Relaxed crystal structures

B2O3 (C2), relaxed in r2SCAN:
{"group": "C2", "cell": {"a": 12.353, "b": 10.344, "c": 10.73, "beta": 127.15}, "sites": [["B", "4c", 0.0846, 0.9505, 0.1453], ["B", "4c", 0.1898, 0.9656, 0.4176], ["B", "4c", 0.2542, 0.7983, 0.322], ["B", "4c", 0.1229, 0.0905, 0.5592], ["O", "4c", 0.2676, 0.8589, 0.4449], ["O", "4c", 0.1627, 0.8438, 0.1722], ["O", "4c", 0.0969, 0.0105, 0.2675], ["O", "4c", 0.2099, 0.0291, 0.5404], ["O", "4c", 0.335, 0.6971, 0.3482], ["O", "2a", 0, 0.0009, 0], ["O", "2b", 0, 0.0362, 0.5]]}

B2O3 (C2), relaxed in r2SCAN:
{"group": "C2", "cell": {"a": 6.854, "b": 11.319, "c": 12.577, "beta": 121.3}, "sites": [["B", "4c", 0.9405, 0.9505, 0.8895], ["B", "4c", 0.9227, 0.9603, 0.6959], ["B", "4c", 0.7788, 0.7912, 0.7459], ["B", "4c", 0.0452, 0.1239, 0.6101], ["O", "4c", 0.8294, 0.8487, 0.6669], ["O", "4c", 0.8369, 0.8417, 0.8581], ["O", "4c", 0.9771, 0.0114, 0.807], ["O", "4c", 0.9522, 0.0167, 0.6099], ["O", "4c", 0.6728, 0.6846, 0.7186], ["O", "2a", 0, 0.0017, 0], ["O", "2b", 0, 0.1705, 0.5]]}

B2O3 (C2), relaxed in r2SCAN:
{"group": "C2", "cell": {"a": 6.572, "b": 12.393, "c": 9.226, "beta": 134.83}, "sites": [["B", "4c", 0.0393, 0.9532, 0.8885], ["B", "4c", 0.2239, 0.9652, 0.7415], ["B", "4c", 1.0538, 0.798, 0.7435], ["B", "4c", 0.2663, 0.1327, 0.6216], ["O", "4c", 0.2121, 0.855, 0.7227], ["O", "4c", 0.9681, 0.8475, 0.8267], ["O", "4c", 0.1519, 0.0147, 0.8341], ["O", "4c", 0.3126, 0.0247, 0.671], ["O", "4c", 0.9913, 0.693, 0.6877], ["O", "2a", 0, 0, 0], ["O", "2b", 0, 0.1783, 0.5]]}

B2O3 (R3), relaxed in r2SCAN:
{"group": "R3", "cell": {"a": 13.436, "c": 5.911}, "sites": [["B", "9b", 0.1157, 0.0374, 0], ["B", "9b", 0.2986, 0.0405, 0.9115], ["O", "9b", 0.8842, 0.9627, -0.0011], ["O", "9b", 0.2297, 0.0751, 0.012], ["O", "9b", 0.3924, 0.0519, 0.0235]]}

B2O3 (Cc), relaxed in r2SCAN:
{"group": "Cc", "cell": {"a": 11.132, "b": 7.182, "c": 12.553, "beta": 115.65}, "sites": [["B", "4a", 0.0268, 0.8744, 0.1173], ["B", "4a", 0.0876, 0.9682, 0.9655], ["B", "4a", 0.8865, 0.7995, 0.9169], ["B", "4a", 0.1663, 0.1372, 0.8333], ["O", "4a", 0.9767, 0.8804, 0.883], ["O", "4a", 0.9111, 0.798, 0.0339], ["O", "4a", 0.1144, 0.9616, 0.0831], ["O", "4a", 0.0503, 0.8685, 0.2325], ["O", "4a", 0.1747, 0.0627, 0.9361], ["O", "4a", 0.7732, 0.7278, 0.8307]]}

B2O3 (C2), relaxed in r2SCAN:
{"group": "C2", "cell": {"a": 6.151, "b": 12.862, "c": 8.525, "beta": 96.82}, "sites": [["B", "4c", 0.0737, 0.9559, 0.1425], ["B", "4c", 0.2094, 0.9846, 0.4119], ["B", "4c", 0.1628, 0.8121, 0.314], ["B", "4c", 0.1952, 0.1484, 0.5642], ["O", "4c", 0.2285, 0.8793, 0.4362], ["O", "4c", 0.085, 0.8507, 0.1679], ["O", "4c", 0.1381, 0.0235, 0.2647], ["O", "4c", 0.2583, 0.0484, 0.5381], ["O", "4c", 0.1659, 0.7076, 0.3365], ["O", "2a", 0, -0.0019, 0], ["O", "2b", 0, 0.1891, 0.5]]}

B2O3 (C2), relaxed in r2SCAN:
{"group": "C2", "cell": {"a": 14.607, "b": 12.386, "c": 6.572, "beta": 127.29}, "sites": [["B", "4c", 0.0927, 0.9575, 0.0293], ["B", "4c", 0.2836, 0.9812, 0.1631], ["B", "4c", 0.1837, 0.8175, 0.9623], ["B", "4c", 0.3991, 0.1494, 0.2971], ["O", "4c", 0.2803, 0.8802, 0.0728], ["O", "4c", 0.0889, 0.8564, 0.9373], ["O", "4c", 0.1905, 0.0191, 0.1457], ["O", "4c", 0.3807, 0.0409, 0.2757], ["O", "4c", 0.1855, 0.716, 0.8874], ["O", "2a", 0, 0.0002, 0], ["O", "2b", 0, 0.6934, 0.5]]}
